Relaxed point defects in ZrS2Se2Hf (P3m1)

Each is one defect in a periodic cell, named by the atoms that it adds and removes. Nearby atoms may have rearranged, and its site needn't be the most stable one. Unless it was free, the lattice is the bulk crystal's, which may come from another functional.

One S vacancy (Hf9S17Se18Zr9, charge +2), loosely relaxed in r2SCAN+rVV10:
53
Lattice="11.1316 0 0 5.5658 9.6402 0 0 0 12.0781" pbc="T T T"
Zr 11.135 6.439 0.016
Zr 9.284 9.638 -0.001
Zr 5.576 3.185 0.139
Zr 7.446 6.452 0.177
Zr 14.816 6.456 0.152
S 3.632 2.173 1.393
S 7.521 2.164 1.388
S 9.284 5.245 1.386
S 12.981 5.264 1.402
S 7.328 8.639 1.389
S 11.135 8.574 1.402
S 14.917 8.648 1.388
S 5.559 5.346 1.49
Se 1.855 1.067 4.443
Se 5.567 1.069 4.448
Se 9.276 1.069 4.439
Se 11.132 4.281 4.44
Se 5.565 7.502 4.447
Se 9.273 7.494 4.438
Se 12.989 7.494 4.432
Se 3.703 4.281 4.45
Se 7.427 4.281 4.454
Hf 3.717 0 6.043
Hf 11.135 0.009 6.043
Hf 1.857 3.214 6.042
Hf 5.569 3.218 6.035
Hf 9.287 3.214 6.042
Hf 7.431 6.437 6.036
Hf 11.139 6.438 6.032
Hf 14.843 6.437 6.031
Hf 12.992 9.637 6.038
S 3.708 2.137 7.415
S 7.42 2.135 7.409
S 11.132 2.138 7.422
S 5.561 5.355 7.41
S 9.28 5.354 7.409
S 12.982 5.353 7.41
S 7.418 8.569 7.418
S 11.132 8.567 7.421
S 14.844 8.566 7.417
Se 9.295 1.08 10.429
Se 3.817 4.35 10.419
Se 7.304 4.366 10.417
Se 5.57 7.354 10.422
Se 1.818 1.095 10.457
Se 5.554 1.1 10.488
Se 11.13 4.235 10.466
Se 9.249 7.472 10.505
Se 13.01 7.469 10.492
Zr 9.082 3.319 11.838
Zr 5.564 9.425 11.832
Zr 2.051 3.327 11.861
Zr 7.425 0.004 12.058

One S vacancy (Hf9S17Se18Zr9, charge +1, atomic moments summing to 0.6 μB), relaxed in r2SCAN+rVV10:
53
Lattice="11.1316 0 0 5.5658 9.6402 0 0 0 12.0781" pbc="T T T"
Zr 3.725 0.001 0.013
Zr 7.421 0.004 0.005
Zr 11.136 6.438 0.025
Zr 5.571 3.189 0.114
Zr 14.823 6.449 0.125
Zr 7.448 6.45 0.151
S 3.637 2.152 1.41
S 7.518 2.155 1.404
S 9.278 5.239 1.39
S 12.967 5.277 1.409
S 7.321 8.635 1.385
S 11.129 8.567 1.422
S 14.913 8.648 1.399
S 5.566 5.346 1.487
Se 1.854 1.07 4.446
Se 5.567 1.072 4.449
Se 9.278 1.071 4.441
Se 3.7 4.279 4.448
Se 11.133 4.282 4.445
Se 5.565 7.505 4.449
Se 9.273 7.494 4.436
Se 12.99 7.494 4.434
Se 7.429 4.28 4.453
Hf 3.718 0 6.04
Hf 11.135 0.01 6.045
Hf 1.858 3.217 6.045
Hf 5.568 3.223 6.031
Hf 9.287 3.214 6.044
Hf 3.714 6.433 6.028
Hf 7.43 6.436 6.03
Hf 11.139 6.439 6.032
Hf 12.992 9.639 6.035
S 3.71 2.136 7.409
S 7.417 2.136 7.403
S 11.133 2.14 7.421
S 5.564 5.357 7.403
S 9.279 5.355 7.405
S 12.982 5.357 7.407
S 7.419 8.568 7.411
S 11.133 8.569 7.415
S 14.842 8.563 7.41
Se 9.276 1.073 10.433
Se 3.819 4.353 10.403
Se 7.305 4.368 10.405
Se 5.574 7.354 10.407
Se 1.822 1.103 10.481
Se 5.558 1.082 10.473
Se 11.142 4.23 10.492
Se 9.267 7.489 10.497
Se 12.994 7.481 10.485
Zr 9.066 3.319 11.842
Zr 5.554 9.413 11.826
Zr 2.082 3.339 11.891

One Se vacancy (Hf9S18Se17Zr9, charge +2), relaxed in r2SCAN+rVV10:
53
Lattice="11.1316 0 0 5.5658 9.6402 0 0 0 12.0781" pbc="T T T"
Zr 5.581 3.227 0.05
Zr 9.269 3.231 0.032
Zr 7.425 6.421 0.018
Zr 12.992 3.442 0.241
Zr 9.478 9.533 0.223
Zr 16.498 9.53 0.192
S 3.668 2.113 1.397
S 7.43 2.085 1.371
S 11.182 2.102 1.373
S 5.525 5.389 1.367
S 9.312 5.382 1.362
S 12.981 5.516 1.431
S 11.26 8.49 1.429
S 14.731 8.504 1.426
S 7.415 8.636 1.362
Se 1.855 1.072 4.432
Se 5.563 1.077 4.426
Se 9.275 1.074 4.429
Se 3.715 4.282 4.432
Se 7.417 4.286 4.434
Se 11.126 4.281 4.427
Se 5.569 7.495 4.432
Se 9.27 7.496 4.432
Se 12.988 7.5 4.433
Hf 0.006 0.008 6.022
Hf 3.717 0.009 6.021
Hf 7.423 0.015 6.024
Hf 5.571 3.218 6.031
Hf 9.276 3.222 6.027
Hf 12.99 3.22 6.022
Hf 3.718 6.429 6.027
Hf 7.424 6.432 6.034
Hf 11.132 6.43 6.022
S 3.705 2.141 7.403
S 7.421 2.142 7.409
S 11.13 2.141 7.398
S 5.561 5.354 7.41
S 9.278 5.356 7.407
S 12.984 5.355 7.397
S 7.421 8.575 7.403
S 11.13 8.567 7.392
S 14.838 8.571 7.39
Se 12.984 7.496 10.332
Se 9.378 1.054 10.448
Se 5.596 7.596 10.446
Se 5.443 1.058 10.467
Se 3.634 4.181 10.478
Se 11.219 4.186 10.476
Se 7.413 4.276 10.464
Se 9.238 7.617 10.465
Zr 7.423 0.026 11.926
Zr 3.729 6.42 11.923
Zr 11.115 6.42 11.898

One Se vacancy (Hf9S18Se17Zr9, charge +1, atomic moments summing to 0.6 μB), loosely relaxed in r2SCAN+rVV10:
53
Lattice="11.1316 0 0 5.5658 9.6402 0 0 0 12.0781" pbc="T T T"
Zr 5.592 3.229 0.037
Zr 9.274 3.228 0.013
Zr 12.998 3.438 0.244
Zr 9.478 9.544 0.22
Zr 16.482 9.516 0.168
S 3.688 2.125 1.409
S 7.434 2.102 1.389
S 11.177 2.091 1.356
S 5.54 5.378 1.381
S 9.28 5.365 1.356
S 12.982 5.506 1.441
S 11.249 8.493 1.437
S 14.722 8.505 1.435
S 7.408 8.64 1.351
Se 1.854 1.069 4.433
Se 5.569 1.074 4.443
Se 9.272 1.073 4.423
Se 3.708 4.289 4.432
Se 7.421 4.285 4.444
Se 11.128 4.289 4.436
Se 5.568 7.496 4.436
Se 9.27 7.493 4.424
Se 12.986 7.495 4.433
Hf 3.714 0 6.021
Hf 7.433 0.003 6.028
Hf 11.132 0.011 6.021
Hf 1.861 3.218 6.022
Hf 5.564 3.225 6.032
Hf 9.283 3.214 6.028
Hf 3.715 6.433 6.03
Hf 7.428 6.437 6.033
Hf 11.13 6.439 6.027
S 3.703 2.131 7.398
S 7.415 2.138 7.397
S 11.137 2.14 7.402
S 5.564 5.362 7.406
S 9.278 5.351 7.402
S 12.979 5.353 7.392
S 7.412 8.577 7.401
S 11.131 8.575 7.396
S 14.847 8.568 7.398
Se 12.981 7.5 10.337
Se 9.373 1.062 10.438
Se 7.422 4.283 10.449
Se 5.602 7.591 10.43
Se 5.44 1.066 10.46
Se 3.639 4.175 10.479
Se 11.221 4.188 10.478
Se 9.244 7.617 10.468
Zr 7.422 0.023 11.946
Zr 3.726 6.425 11.941
Zr 11.128 6.423 11.913
Zr 7.421 6.431 12.073

One Hf vacancy (Hf8S18Se18Zr9, charge -4), loosely relaxed in r2SCAN+rVV10:
53
Lattice="11.1316 0 0 5.5658 9.6402 0 0 0 12.0781" pbc="T T T"
Zr 5.562 3.219 0.043
Zr 9.277 3.222 0
S 3.688 2.118 1.406
S 7.423 2.122 1.403
S 11.13 2.132 1.392
S 9.279 5.345 1.394
S 12.982 5.346 1.388
S 5.559 5.363 1.401
S 7.416 8.556 1.387
S 11.123 8.554 1.385
S 14.838 8.555 1.382
Se 1.893 1.087 4.438
Se 11.138 4.298 4.423
Se 5.57 7.459 4.425
Se 9.296 7.492 4.421
Se 12.981 7.492 4.425
Se 5.578 1.051 4.452
Se 9.273 1.08 4.45
Se 3.692 4.294 4.455
Se 7.453 4.294 4.454
Hf 5.581 3.224 5.932
Hf 7.557 -0.001 6.03
Hf 9.359 3.112 6.029
Hf 12.928 3.124 6.047
Hf 3.782 6.546 6.022
Hf 7.368 6.545 6.017
Hf 9.171 9.632 6.042
Hf 11.141 6.431 6.085
S 3.737 2.153 7.394
S 7.414 2.152 7.392
S 5.574 5.344 7.393
S 13.005 5.35 7.363
S 9.268 5.354 7.353
S 7.547 8.511 7.449
S 11.136 8.582 7.366
S 11.143 2.296 7.469
S 14.718 8.493 7.462
Se 1.85 1.064 10.437
Se 9.268 1.062 10.442
Se 3.717 4.269 10.447
Se 11.124 4.268 10.439
Se 5.569 7.488 10.441
Se 9.269 7.489 10.433
Se 12.985 7.494 10.433
Se 5.563 1.077 10.455
Se 7.407 4.266 10.451
Zr 0.005 0.006 12.071
Zr 3.71 0.005 12.065
Zr 7.425 0.003 12.071
Zr 12.986 3.221 12.072
Zr 7.427 6.427 12.068
Zr 11.133 6.433 12.053
Zr 14.84 6.426 12.06

One Hf vacancy (Hf8S18Se18Zr9, charge -2, atomic moments summing to 1.3 μB), relaxed in r2SCAN+rVV10:
53
Lattice="11.1316 0 0 5.5658 9.6402 0 0 0 12.0781" pbc="T T T"
S 3.709 2.13 1.382
S 7.422 2.136 1.378
S 11.136 2.144 1.379
S 9.278 5.346 1.381
S 12.984 5.35 1.386
S 5.57 5.354 1.371
S 7.421 8.559 1.38
S 11.135 8.564 1.383
S 14.842 8.555 1.375
Se 1.946 1.128 4.404
Se 5.551 1.078 4.449
Se 9.129 1.201 4.376
Se 5.602 7.275 4.372
Se 12.984 7.492 4.438
Se 3.71 4.265 4.451
Se 7.408 4.276 4.458
Se 11.132 4.298 4.456
Se 9.286 7.49 4.458
Hf 5.562 3.21 6.044
Hf 9.352 3.174 6.109
Hf 12.924 3.166 6.086
Hf 11.146 6.438 6.07
Hf 7.423 6.51 6.113
Hf 14.871 6.509 6.065
Hf 9.2 9.614 6.08
Hf 13.077 9.627 6.056
S 14.849 8.572 7.325
S 3.713 2.142 7.432
S 7.411 2.145 7.431
S 11.134 2.188 7.396
S 5.563 5.34 7.436
S 9.292 5.364 7.423
S 12.997 5.361 7.402
S 7.458 8.55 7.389
S 11.144 8.578 7.394
Se 1.855 1.065 10.434
Se 5.563 1.065 10.436
Se 9.278 1.06 10.428
Se 3.713 4.271 10.424
Se 7.417 4.273 10.434
Se 11.135 4.277 10.437
Se 5.562 7.493 10.437
Se 9.281 7.493 10.427
Se 12.987 7.492 10.429
Zr 0.007 0.009 12.066
Zr 3.716 0.001 12.062
Zr 7.428 0.006 12.058
Zr 1.865 3.22 12.06
Zr 5.565 3.217 12.075
Zr 9.28 3.215 12.056
Zr 3.712 6.421 12.054
Zr 7.433 6.431 12.053
Zr 11.136 6.431 12.063

One Hf vacancy (Hf8S18Se18Zr9, charge -3, atomic moments summing to 0.7 μB), relaxed in r2SCAN+rVV10:
53
Lattice="11.1316 0 0 5.5658 9.6402 0 0 0 12.0781" pbc="T T T"
Zr 5.571 3.218 0.03
S 3.707 2.132 1.395
S 7.437 2.131 1.393
S 11.131 2.137 1.383
S 12.988 5.346 1.386
S 5.569 5.361 1.392
S 9.281 5.353 1.389
S 7.426 8.558 1.381
S 11.128 8.559 1.381
S 14.847 8.562 1.385
Se 1.926 1.113 4.428
Se 5.544 1.054 4.441
Se 9.244 1.077 4.424
Se 3.685 4.263 4.445
Se 11.145 4.289 4.44
Se 5.553 7.451 4.413
Se 9.294 7.504 4.432
Se 12.963 7.485 4.424
Se 7.438 4.285 4.453
Hf 9.347 3.116 6.032
Hf 5.588 3.227 5.963
Hf 7.363 6.543 6.01
Hf 14.891 6.539 6.021
Hf 13.105 9.624 6.034
Hf 12.927 3.172 6.112
Hf 11.125 6.424 6.08
Hf 9.204 9.61 6.103
S 7.409 2.141 7.397
S 3.738 2.153 7.42
S 11.141 2.232 7.43
S 5.562 5.346 7.389
S 9.257 5.346 7.357
S 12.994 5.367 7.393
S 7.502 8.533 7.42
S 14.728 8.502 7.437
S 11.144 8.568 7.393
Se 1.855 1.065 10.434
Se 5.571 1.074 10.449
Se 9.277 1.066 10.443
Se 3.72 4.274 10.449
Se 7.413 4.27 10.441
Se 11.138 4.275 10.435
Se 5.569 7.489 10.437
Se 9.278 7.493 10.436
Se 12.99 7.49 10.434
Zr 0.01 0.004 12.068
Zr 3.716 0.008 12.062
Zr 7.431 0.001 12.07
Zr 1.858 3.218 12.07
Zr 9.28 3.227 12.066
Zr 3.714 6.432 12.064
Zr 7.429 6.425 12.061
Zr 11.14 6.431 12.058

One Hf vacancy (Hf8S18Se18Zr9, charge -1, atomic moments summing to 0.6 μB), loosely relaxed in r2SCAN+rVV10:
53
Lattice="11.1316 0 0 5.5658 9.6402 0 0 0 12.0781" pbc="T T T"
S 3.721 2.137 1.349
S 7.419 2.144 1.366
S 11.142 2.142 1.383
S 5.574 5.343 1.355
S 9.273 5.345 1.378
S 12.993 5.351 1.372
S 7.425 8.567 1.384
S 11.138 8.568 1.378
S 14.842 8.556 1.382
Se 5.519 7.141 4.344
Se 5.579 1.115 4.448
Se 9.066 1.193 4.384
Se 2.17 1.316 4.353
Se 3.759 4.243 4.428
Se 9.262 7.498 4.446
Se 7.399 4.241 4.458
Se 11.139 4.287 4.466
Se 12.968 7.472 4.456
Hf 5.599 3.217 6.124
Hf 9.334 3.194 6.115
Hf 11.124 6.433 6.053
Hf 7.416 6.488 6.092
Hf 14.827 6.489 6.115
Hf 9.233 9.607 6.114
Hf 13.037 9.595 6.087
Hf 12.923 3.213 6.165
S 11.134 2.142 7.347
S 7.399 8.582 7.294
S 14.836 8.562 7.327
S 9.27 5.373 7.424
S 12.962 5.381 7.45
S 11.122 8.557 7.428
S 3.72 2.144 7.462
S 7.424 2.121 7.461
S 5.554 5.349 7.461
Se 1.849 1.057 10.432
Se 5.572 1.054 10.424
Se 9.286 1.059 10.427
Se 3.706 4.284 10.415
Se 7.436 4.284 10.427
Se 11.132 4.283 10.43
Se 5.571 7.504 10.428
Se 9.28 7.488 10.42
Se 12.986 7.492 10.433
Zr 1.863 3.217 12.046
Zr 5.573 3.217 12.035
Zr 3.723 6.43 12.048
Zr 9.284 9.639 12.049
Zr 0.005 0.006 12.071
Zr 7.436 0.006 12.058
Zr 9.288 3.21 12.054
Zr 7.431 6.438 12.052
Zr 11.134 6.431 12.067

One Zr vacancy (Hf9S18Se18Zr8, charge -4), relaxed in r2SCAN+rVV10:
53
Lattice="11.1316 0 0 5.5658 9.6402 0 0 0 12.0781" pbc="T T T"
Zr 3.587 0.004 0.009
Zr 7.554 0.009 0.001
Zr 12.918 3.114 0.006
Zr 11.133 6.431 0.086
S 3.73 2.16 1.385
S 7.403 2.162 1.388
S 5.57 5.339 1.382
S 13.003 5.346 1.377
S 9.255 5.352 1.368
S 11.128 8.59 1.378
S 11.133 2.286 1.473
S 7.528 8.517 1.458
S 14.724 8.507 1.47
Se 1.848 1.067 4.435
Se 5.559 1.076 4.444
Se 9.266 1.066 4.439
Se 3.711 4.274 4.44
Se 7.407 4.272 4.443
Se 11.122 4.273 4.435
Se 5.563 7.49 4.436
Se 9.267 7.492 4.432
Se 12.981 7.495 4.432
Hf 3.708 0.005 6.027
Hf 7.42 0.003 6.032
Hf 11.132 0.004 6.029
Hf 9.275 3.221 6.037
Hf 12.983 3.221 6.031
Hf 7.421 6.428 6.028
Hf 11.129 6.431 6.019
Hf 14.836 6.427 6.023
Hf 5.561 3.216 6.065
S 3.689 2.127 7.405
S 7.417 2.13 7.405
S 11.125 2.135 7.394
S 9.272 5.35 7.398
S 5.556 5.359 7.401
S 12.979 5.35 7.395
S 7.413 8.561 7.392
S 11.12 8.558 7.392
S 14.833 8.56 7.389
Se 11.123 4.304 10.441
Se 5.564 7.476 10.448
Se 9.296 7.489 10.444
Se 5.568 1.038 10.46
Se 1.868 1.077 10.463
Se 9.274 1.076 10.467
Se 3.679 4.304 10.466
Se 7.448 4.3 10.457
Se 12.965 7.492 10.451
Zr 5.577 3.227 11.948
Zr 9.354 3.108 12.076
Zr 7.362 6.559 12.067
Zr 14.907 6.555 12.076

One Zr vacancy (Hf9S18Se18Zr8, charge -2, atomic moments summing to 1.3 μB), loosely relaxed in r2SCAN+rVV10:
53
Lattice="11.1316 0 0 5.5658 9.6402 0 0 0 12.0781" pbc="T T T"
Zr 5.555 3.212 0.016
Zr 14.876 6.514 0.039
Zr 13.078 9.639 0.024
Zr 9.344 3.168 0.093
Zr 12.92 3.161 0.062
Zr 11.143 6.443 0.054
Zr 7.406 6.515 0.099
Zr 9.189 9.628 0.054
S 14.869 8.59 1.308
S 3.71 2.149 1.441
S 7.4 2.147 1.441
S 11.127 2.158 1.39
S 5.553 5.335 1.448
S 9.287 5.368 1.431
S 12.999 5.36 1.406
S 7.422 8.571 1.379
S 11.137 8.591 1.396
Se 1.852 1.068 4.435
Se 5.558 1.068 4.423
Se 9.275 1.065 4.428
Se 3.705 4.277 4.419
Se 7.419 4.281 4.422
Se 11.129 4.282 4.429
Se 5.561 7.5 4.429
Se 9.274 7.497 4.426
Se 12.986 7.498 4.427
Hf 3.715 0.003 6.022
Hf 7.419 0.009 6.017
Hf 11.133 0.006 6.027
Hf 5.566 3.218 6.017
Hf 9.275 3.218 6.016
Hf 12.989 3.221 6.019
Hf 3.712 6.423 6.013
Hf 7.423 6.429 6.013
Hf 11.132 6.431 6.022
S 3.71 2.14 7.377
S 7.413 2.142 7.379
S 11.128 2.145 7.385
S 5.563 5.348 7.375
S 9.271 5.351 7.387
S 12.982 5.355 7.391
S 7.42 8.561 7.385
S 11.13 8.563 7.391
S 14.832 8.559 7.381
Se 1.927 1.126 10.416
Se 9.107 1.223 10.378
Se 5.604 7.243 10.37
Se 5.536 1.081 10.458
Se 3.698 4.257 10.463
Se 7.4 4.277 10.467
Se 11.122 4.297 10.486
Se 9.272 7.491 10.491
Se 12.986 7.497 10.464

One Zr vacancy (Hf9S18Se18Zr8, charge -3, atomic moments summing to 0.7 μB), relaxed in r2SCAN+rVV10:
53
Lattice="11.1316 0 0 5.5658 9.6402 0 0 0 12.0781" pbc="T T T"
Zr 9.347 3.117 0.004
Zr 13.099 9.626 0.004
Zr 12.923 3.172 0.097
Zr 11.118 6.426 0.076
Zr 9.199 9.627 0.09
S 7.399 2.144 1.387
S 3.74 2.168 1.425
S 11.134 2.202 1.426
S 5.551 5.343 1.39
S 9.244 5.351 1.368
S 12.995 5.37 1.409
S 7.473 8.547 1.411
S 14.738 8.516 1.435
S 11.137 8.572 1.409
Se 1.849 1.069 4.43
Se 5.566 1.07 4.439
Se 9.278 1.068 4.43
Se 3.712 4.28 4.435
Se 7.418 4.28 4.433
Se 11.13 4.277 4.433
Se 5.564 7.496 4.431
Se 9.276 7.494 4.434
Se 12.986 7.497 4.436
Hf 0.002 0.004 6.027
Hf 3.709 0.006 6.022
Hf 7.431 0.007 6.028
Hf 5.569 3.219 6.043
Hf 9.276 3.218 6.026
Hf 12.988 3.218 6.025
Hf 3.713 6.43 6.024
Hf 7.421 6.43 6.023
Hf 11.135 6.429 6.023
S 3.708 2.137 7.391
S 7.421 2.139 7.397
S 11.128 2.139 7.39
S 12.986 5.348 7.392
S 5.564 5.354 7.394
S 9.272 5.35 7.393
S 7.418 8.562 7.391
S 11.127 8.565 7.384
S 14.84 8.562 7.392
Se 1.913 1.113 10.445
Se 5.53 1.051 10.449
Se 9.242 1.076 10.444
Se 5.543 7.468 10.425
Se 12.953 7.478 10.447
Se 3.663 4.264 10.455
Se 7.435 4.285 10.451
Se 11.142 4.293 10.465
Se 9.285 7.507 10.47
Zr 5.589 3.239 11.989
Zr 7.345 6.549 12.056
Zr 14.888 6.546 12.072

One Zr vacancy (Hf9S18Se18Zr8, charge -1, atomic moments summing to 0.6 μB), loosely relaxed in r2SCAN+rVV10:
53
Lattice="11.1316 0 0 5.5658 9.6402 0 0 0 12.0781" pbc="T T T"
Zr 3.699 0.026 0.029
Zr 7.487 0.004 0.018
Zr 5.627 3.195 0.05
Zr 9.29 3.227 0.114
Zr 11.084 6.466 0.053
Zr 14.816 6.556 0.155
Zr 12.851 3.254 0.373
S 7.274 8.71 1.107
S 5.548 5.321 1.413
S 9.191 5.457 1.413
S 11.087 8.623 1.417
S 14.856 8.594 1.356
S 3.736 2.15 1.483
S 7.395 2.129 1.471
S 11.048 2.17 1.476
S 12.947 5.467 1.518
Se 1.854 1.034 4.418
Se 5.593 1.028 4.403
Se 9.285 1.051 4.442
Se 3.705 4.277 4.397
Se 7.463 4.269 4.411
Se 11.13 4.282 4.428
Se 5.582 7.498 4.42
Se 9.287 7.472 4.415
Se 12.991 7.488 4.435
Hf 1.867 3.198 5.985
Hf 5.59 3.198 5.957
Hf 9.299 3.197 6.032
Hf 3.73 6.417 5.999
Hf 7.433 6.417 6.01
Hf 11.144 6.417 6.036
Hf 5.576 9.632 6.036
Hf 9.296 9.62 5.995
Hf 13.002 9.626 6.039
S 3.738 2.12 7.312
S 5.577 5.312 7.338
S 7.418 2.134 7.373
S 11.154 2.132 7.396
S 9.278 5.341 7.395
S 13.006 5.328 7.374
S 14.853 8.54 7.399
S 7.434 8.554 7.393
S 11.133 8.552 7.4
Se 2.271 1.749 10.332
Se 3.59 3.862 10.341
Se 5.389 6.876 10.3
Se 7.403 4.195 10.432
Se 9.252 7.54 10.431
Se 5.623 1.044 10.466
Se 9.191 1.231 10.47
Se 12.987 7.47 10.507
Se 11.12 4.322 10.59
Zr 7.364 6.567 12.054

One interstitial S atom (Hf9S19Se18Zr9, charge -2), loosely relaxed in r2SCAN+rVV10:
55
Lattice="11.1316 0 0 5.5658 9.6402 0 0 0 12.0781" pbc="T T T"
Zr 0.099 0.065 0.308
Zr 3.616 0.06 0.267
Zr 1.855 3.115 0.258
S 9.209 5.319 1.142
S 7.416 2.21 1.168
S 5.618 5.319 1.163
S 4.138 2.394 1.368
S 10.709 2.384 1.374
S 12.993 5.405 1.402
S 7.415 8.096 1.365
S 11.174 8.549 1.405
S 14.796 8.546 1.426
S 1.874 1.096 1.768
Se 7.423 4.28 4.436
Se 12.986 7.492 4.428
Se 5.546 1.048 4.469
Se 9.297 1.052 4.473
Se 3.681 4.274 4.479
Se 11.161 4.27 4.471
Se 5.564 7.524 4.465
Se 9.279 7.524 4.471
Se 1.852 1.063 4.666
Hf 5.567 3.215 6.031
Hf 9.288 3.218 6.034
Hf 7.424 6.437 6.031
Hf 11.145 6.436 6.028
Hf 14.84 6.442 6.033
Hf 12.989 9.634 6.033
Hf 9.295 9.639 6.148
Hf 16.682 9.631 6.149
Hf 12.987 3.226 6.15
S 7.423 2.127 7.385
S 5.555 5.354 7.385
S 9.282 5.36 7.384
S 12.988 5.391 7.431
S 11.165 8.542 7.436
S 14.804 8.547 7.439
S 3.75 2.161 7.469
S 11.088 2.155 7.471
S 7.421 8.521 7.466
Se 7.419 4.282 10.082
Se 5.49 0.938 10.396
Se 9.358 0.943 10.398
Se 3.56 4.287 10.398
Se 11.269 4.279 10.399
Se 12.984 7.501 10.414
Se 5.498 7.633 10.397
Se 9.339 7.622 10.406
Se 1.837 1.059 10.536
Zr 5.58 3.22 11.682
Zr 9.25 3.221 11.698
Zr 7.414 6.394 11.703
Zr 7.433 0.042 12.028
Zr 3.752 6.432 12.021
Zr 11.112 6.419 12.021

One interstitial S atom (Hf9S19Se18Zr9, charge -1, atomic moments summing to 0.7 μB), loosely relaxed in r2SCAN+rVV10:
55
Lattice="11.1316 0 0 5.5658 9.6402 0 0 0 12.0781" pbc="T T T"
Zr 1.865 3.17 0.148
Zr 0.108 0.076 0.227
Zr 3.642 0.06 0.184
S 7.397 2.213 1.197
S 5.608 5.297 1.194
S 9.219 5.316 1.193
S 4.127 2.349 1.398
S 10.721 2.294 1.392
S 12.982 5.376 1.405
S 7.375 8.167 1.387
S 11.142 8.556 1.412
S 14.822 8.559 1.402
S 2.006 1.262 1.737
Se 7.418 4.275 4.426
Se 12.983 7.489 4.442
Se 5.534 1.045 4.47
Se 9.3 1.046 4.467
Se 3.678 4.256 4.462
Se 11.157 4.253 4.463
Se 5.562 7.52 4.471
Se 9.272 7.522 4.461
Se 1.844 1.051 4.668
Hf 7.422 0.004 6.03
Hf 5.565 3.213 6.026
Hf 9.278 3.212 6.027
Hf 3.714 6.417 6.027
Hf 7.427 6.425 6.026
Hf 11.13 6.422 6.019
Hf 12.987 3.221 6.146
Hf 9.288 9.627 6.149
Hf 16.674 9.626 6.155
S 7.414 2.132 7.392
S 5.562 5.348 7.39
S 9.275 5.345 7.389
S 12.979 5.386 7.423
S 11.165 8.534 7.424
S 14.797 8.531 7.428
S 3.747 2.153 7.465
S 11.087 2.158 7.465
S 7.415 8.511 7.465
Se 7.412 4.276 10.13
Se 5.497 0.951 10.399
Se 9.332 0.961 10.413
Se 3.581 4.293 10.386
Se 11.233 4.296 10.392
Se 12.984 7.497 10.437
Se 5.505 7.595 10.408
Se 9.329 7.587 10.401
Se 1.851 1.063 10.474
Zr 5.606 3.247 11.702
Zr 9.266 3.234 11.752
Zr 7.427 6.429 11.773
Zr 7.424 0.034 12.046
Zr 3.741 6.437 12.043
Zr 11.114 6.433 12.048

One interstitial Se atom (Hf9S18Se19Zr9, charge -2), loosely relaxed in r2SCAN+rVV10:
55
Lattice="11.1316 0 0 5.5658 9.6402 0 0 0 12.0781" pbc="T T T"
Zr 3.642 0.055 0.243
Zr 1.867 3.136 0.235
Zr 0.096 0.062 0.287
S 7.419 2.22 1.13
S 5.633 5.316 1.128
S 9.21 5.319 1.123
S 4.163 2.406 1.337
S 10.702 2.393 1.339
S 7.422 8.086 1.327
S 12.988 5.403 1.396
S 11.173 8.547 1.403
S 14.799 8.545 1.396
Se 1.885 1.1 1.929
Se 7.418 4.281 4.432
Se 12.983 7.496 4.438
Se 5.513 1.039 4.476
Se 9.32 1.044 4.48
Se 11.171 4.246 4.476
Se 3.661 4.251 4.483
Se 5.564 7.547 4.475
Se 9.269 7.547 4.478
Se 1.847 1.063 4.781
Hf 7.419 0.013 6.024
Hf 5.564 3.213 6.029
Hf 9.282 3.216 6.031
Hf 3.716 6.428 6.021
Hf 7.423 6.437 6.028
Hf 11.131 6.425 6.014
Hf 12.982 3.237 6.207
Hf 9.298 9.632 6.208
Hf 16.668 9.626 6.21
S 7.418 2.134 7.387
S 5.557 5.35 7.381
S 9.273 5.354 7.38
S 12.982 5.417 7.438
S 11.185 8.525 7.438
S 14.777 8.53 7.441
S 3.767 2.173 7.497
S 11.062 2.169 7.5
S 7.416 8.495 7.498
Se 7.424 4.285 10.063
Se 5.496 0.933 10.361
Se 9.346 0.938 10.386
Se 3.558 4.293 10.362
Se 11.279 4.293 10.379
Se 12.991 7.502 10.408
Se 5.489 7.623 10.385
Se 9.353 7.625 10.382
Se 1.849 1.065 10.539
Zr 5.573 3.215 11.637
Zr 9.262 3.222 11.666
Zr 7.423 6.401 11.671
Zr 7.423 0.042 12.014
Zr 3.751 6.417 12.008
Zr 11.108 6.42 12.01

One interstitial Se atom (Hf9S18Se19Zr9, charge -1, atomic moments summing to 0.7 μB), loosely relaxed in r2SCAN+rVV10:
55
Lattice="11.1316 0 0 5.5658 9.6402 0 0 0 12.0781" pbc="T T T"
Zr 3.668 0.057 0.145
Zr 1.879 3.191 0.102
Zr 0.093 0.066 0.193
S 7.406 2.216 1.166
S 5.619 5.302 1.164
S 9.222 5.318 1.179
S 10.717 2.286 1.373
S 4.169 2.371 1.357
S 12.991 5.374 1.387
S 7.367 8.168 1.363
S 11.147 8.565 1.399
S 14.822 8.559 1.39
Se 2.051 1.293 1.88
Se 7.409 4.27 4.427
Se 12.976 7.486 4.44
Se 5.51 1.038 4.478
Se 9.305 1.037 4.485
Se 3.66 4.24 4.474
Se 11.158 4.236 4.471
Se 5.554 7.53 4.485
Se 9.26 7.534 4.475
Se 1.825 1.042 4.766
Hf 7.41 0.005 6.028
Hf 5.559 3.209 6.032
Hf 9.27 3.211 6.031
Hf 3.708 6.409 6.024
Hf 7.418 6.42 6.03
Hf 11.123 6.415 6.012
Hf 12.976 3.226 6.193
Hf 9.288 9.621 6.197
Hf 16.652 9.613 6.213
S 7.408 2.128 7.394
S 5.552 5.343 7.391
S 9.268 5.344 7.388
S 12.969 5.4 7.435
S 11.169 8.518 7.433
S 14.766 8.515 7.445
S 3.752 2.161 7.491
S 11.062 2.163 7.495
S 7.409 8.488 7.494
Se 7.433 4.287 10.107
Se 5.512 0.947 10.362
Se 9.335 0.96 10.382
Se 3.589 4.309 10.351
Se 11.241 4.31 10.374
Se 12.989 7.498 10.424
Se 5.506 7.598 10.38
Se 9.346 7.591 10.383
Se 1.853 1.064 10.47
Zr 5.616 3.247 11.655
Zr 9.274 3.228 11.736
Zr 7.431 6.431 11.754
Zr 7.432 0.035 12.027
Zr 3.749 6.441 12.027
Zr 11.116 6.435 12.04
